Relaxed surfaces of GeAl5Ti2 (P-4m2)

Miller indices refer to the conventional cell with roughly a = 3.8 Å, c = 8.6 Å. A slab's termination, or an adsorbate's site, needn't be the most stable one. Unless it was free, the lattice is the bulk crystal's, which may come from another functional.

A (112) slab (25 Al, 5 Ge and 10 Ti atoms), relaxed in r2SCAN:
40
Lattice="5.3867 0 0 0 10.085 0 0 0 23.907" pbc="T T F"
Al 1.357 4.677 7.154
Al 2.755 2.221 7.341
Al 5.371 2.213 7.32
Al 1.392 9.863 7.256
Al 2.652 7.209 7.391
Ge 5.273 7.229 7.438
Ti 4.045 4.708 7.505
Ti 4.064 9.645 7.458
Al 0.005 0.705 9.628
Al 2.697 0.701 9.626
Al 4.055 3.115 9.623
Ti 1.361 3.288 9.666
Al 0.013 5.76 9.673
Ge 2.698 5.755 9.681
Ti 1.334 8.263 9.66
Al 4.033 8.299 9.734
Al 1.345 1.721 11.872
Ti 4.039 6.822 11.949
Ti 4.039 1.839 11.958
Al 2.697 4.331 11.953
Ge 5.384 4.331 11.953
Al 1.345 6.94 12.035
Al 2.69 9.373 11.953
Al 5.371 9.373 11.953
Ti 1.334 0.398 14.247
Al 4.033 0.362 14.173
Al 0.013 2.901 14.234
Ge 2.698 2.906 14.226
Ti 1.361 5.373 14.241
Al 4.055 5.546 14.284
Al 0.005 7.956 14.279
Al 2.697 7.96 14.281
Ti 4.045 3.953 16.402
Ti 4.064 9.101 16.449
Ge 5.273 1.432 16.469
Al 2.652 1.453 16.516
Al 2.755 6.44 16.566
Al 5.371 6.448 16.587
Al 1.392 8.883 16.651
Al 1.357 3.984 16.753

A (001) slab (10 Al, 2 Ge and 4 Ti atoms), relaxed in r2SCAN with the first 8 atoms held:
16
Lattice="3.809 0 0 0 3.809 0 0 0 29.6566" pbc="T T F"
Al 0 0 11.613
Al 1.904 1.904 11.613
Al 0 1.904 13.652
Ti 1.904 0 13.781
Ge 0 0 15.876
Al 1.904 1.904 15.876
Ti 0 1.904 17.971
Al 1.904 0 18.1
Ge 0 0 7.348
Al 1.904 1.904 7.446
Al 1.904 0 9.536
Ti 0 1.904 9.461
Al 0 0 20.165
Al 1.904 1.904 20.178
Ti 1.904 0 22.243
Al 0 1.904 22.374

A (111) slab (40 Al, 8 Ge and 16 Ti atoms), relaxed in r2SCAN:
64
Lattice="5.3867 0 0 0 17.8823 0 0 0 24.973" pbc="T T F"
Al 2.674 17.711 7.577
Ge 5.36 17.727 7.56
Al 3.938 6.402 7.842
Al 1.388 15.301 7.841
Ti 1.259 6.495 8.109
Ti 4.085 15.451 8.153
Al 2.591 4.11 8.588
Al 5.354 4.124 8.596
Al 0.014 13.038 8.59
Al 2.789 13.046 8.62
Al 3.992 1.803 9.001
Al 1.427 10.741 9.117
Ti 1.294 1.528 9.233
Ti 4.108 10.552 9.337
Ge 0.011 8.203 9.701
Al 2.701 8.187 9.72
Al 0.021 17.016 10.029
Ge 2.714 16.996 10.071
Al 1.304 5.568 10.576
Ti 4 5.705 10.61
Al 4.085 14.498 10.62
Ti 1.393 14.633 10.62
Al 2.673 3.24 11.167
Al 5.337 3.233 11.164
Al 0.045 12.189 11.193
Al 2.73 12.188 11.196
Ti 4.017 0.794 11.803
Ti 1.379 9.755 11.76
Al 1.321 0.926 11.869
Al 4.073 9.84 11.866
Ge 2.702 7.358 12.347
Al 0.011 7.356 12.368
Ge 0.008 16.22 12.626
Al 2.704 16.222 12.605
Al 4.014 4.77 13.104
Al 1.38 13.738 13.107
Ti 1.324 4.902 13.17
Ti 4.073 13.823 13.213
Al 2.644 2.462 13.809
Al 5.366 2.456 13.806
Al 0.037 11.39 13.777
Al 2.738 11.389 13.78
Al 3.997 0.128 14.397
Ti 4.086 8.945 14.353
Al 1.392 9.08 14.353
Ti 1.307 17.873 14.363
Ge 0.021 6.582 14.902
Al 2.715 6.562 14.944
Al 0.008 15.392 15.253
Ge 2.704 15.375 15.272
Ti 1.415 13.026 15.636
Ti 3.987 4.168 15.74
Al 4.12 12.837 15.856
Al 1.298 3.893 15.972
Al 2.661 1.572 16.377
Al 5.285 1.586 16.385
Al 0.095 10.532 16.353
Al 2.708 10.54 16.383
Ti 1.392 8.127 16.82
Ti 3.952 17.083 16.864
Al 4.081 8.277 17.132
Al 1.245 17.176 17.131
Ge 2.667 5.851 17.413
Al 5.367 5.867 17.396

A (113) slab (60 Al, 12 Ge and 24 Ti atoms), relaxed in r2SCAN:
96
Lattice="5.3867 0 0 0 23.4928 0 0 0 26.4295" pbc="T T F"
Ge 0.019 0.348 7.297
Al 2.661 0.219 7.438
Al 1.362 2.707 7.78
Ti 4.052 2.497 7.936
Ti 1.354 14.258 7.91
Al 4.043 14.548 7.879
Al 5.37 5.039 8.324
Al 0.055 16.802 8.282
Al 2.656 16.813 8.253
Al 2.747 5.044 8.353
Al 4.058 19.197 8.521
Al 1.366 7.455 8.602
Ti 1.349 19.188 8.905
Ti 4.055 7.43 8.963
Al 5.342 21.677 9.092
Ge 2.629 21.652 9.205
Al 2.686 9.832 9.297
Ge 5.282 9.864 9.354
Al 1.357 12.222 9.594
Ti 4.045 12.328 9.7
Ti 1.336 0.66 9.824
Al 4.045 0.659 9.841
Al 0.024 14.815 10.247
Al 0.004 3.121 10.299
Al 2.681 3.122 10.29
Al 2.684 14.824 10.253
Al 1.358 17.204 10.68
Al 4.055 5.47 10.752
Ti 1.365 5.628 10.83
Ti 4.053 17.349 10.765
Ge 0.014 19.791 11.207
Al 2.715 19.784 11.213
Al 0.011 8.04 11.3
Ge 2.701 8.034 11.306
Ti 1.331 10.469 11.738
Ti 4.028 22.222 11.676
Al 1.339 22.285 11.738
Al 4.031 10.558 11.804
Al 0.001 12.961 12.193
Al 2.666 12.956 12.19
Al 2.692 1.247 12.252
Al 5.378 1.245 12.254
Al 4.043 15.369 12.616
Al 1.347 3.649 12.689
Ti 1.347 15.47 12.711
Ti 4.04 3.743 12.784
Al 0.009 17.936 13.166
Ge 2.704 17.932 13.167
Ge 0.01 6.191 13.263
Al 2.703 6.187 13.263
Ti 1.346 20.38 13.645
Ti 4.041 8.653 13.719
Al 4.04 20.474 13.74
Al 1.349 8.754 13.813
Al 2.695 11.161 14.236
Al 5.359 11.167 14.24
Al 2.684 22.878 14.176
Al 5.385 22.876 14.177
Al 1.337 13.565 14.625
Al 4.032 1.838 14.692
Ti 4.024 13.654 14.692
Ti 1.335 1.901 14.754
Ge 0.007 16.089 15.124
Al 2.704 16.083 15.129
Al 0.022 4.339 15.216
Ge 2.707 4.332 15.222
Ti 4.058 18.495 15.6
Ti 1.36 6.774 15.664
Al 4.051 6.919 15.75
Al 1.362 18.653 15.677
Al 2.697 21.002 16.131
Al 5.374 21.001 16.139
Al 2.718 9.308 16.182
Al 5.377 9.299 16.177
Al 1.351 23.463 16.588
Ti 4.029 23.463 16.606
Ti 1.352 11.795 16.729
Al 4.051 11.901 16.836
Ge 2.589 14.259 17.076
Al 5.38 14.291 17.132
Ge 5.323 2.471 17.224
Al 2.649 2.446 17.337
Ti 4.042 4.935 17.524
Ti 1.361 16.693 17.466
Al 4.059 16.667 17.827
Al 1.365 4.926 17.908
Al 2.748 7.321 18.148
Al 0.054 19.079 18.076
Al 2.676 19.084 18.105
Al 5.349 7.31 18.176
Ti 4.047 9.865 18.519
Ti 1.359 21.626 18.494
Al 1.35 9.575 18.55
Al 4.055 21.416 18.649
Al 5.355 0.412 18.991
Ge 2.712 0.282 19.132
